Relaxed crystal structures

HgIn4P4S (I-4), relaxed in r2SCAN:
{"group": "I-4", "cell": {"a": 9.345, "c": 5.897}, "sites": [["Hg", "2a", 0, 0, 0], ["S", "2d", 0, 0.5, 0.75], ["In", "8g", 0.398, 0.7927, 0.9894], ["P", "8g", 0.1015, 0.2, 0.249]]}

LuZnPO (R-3m), relaxed in r2SCAN:
{"group": "R-3m", "cell": {"a": 3.828, "c": 29.907}, "sites": [["Lu", "6c", 0, 0, 0.1207], ["Zn", "6c", 0, 0, 0.3039], ["P", "6c", 0, 0, 0.3891], ["O", "6c", 0, 0, 0.1945]]}
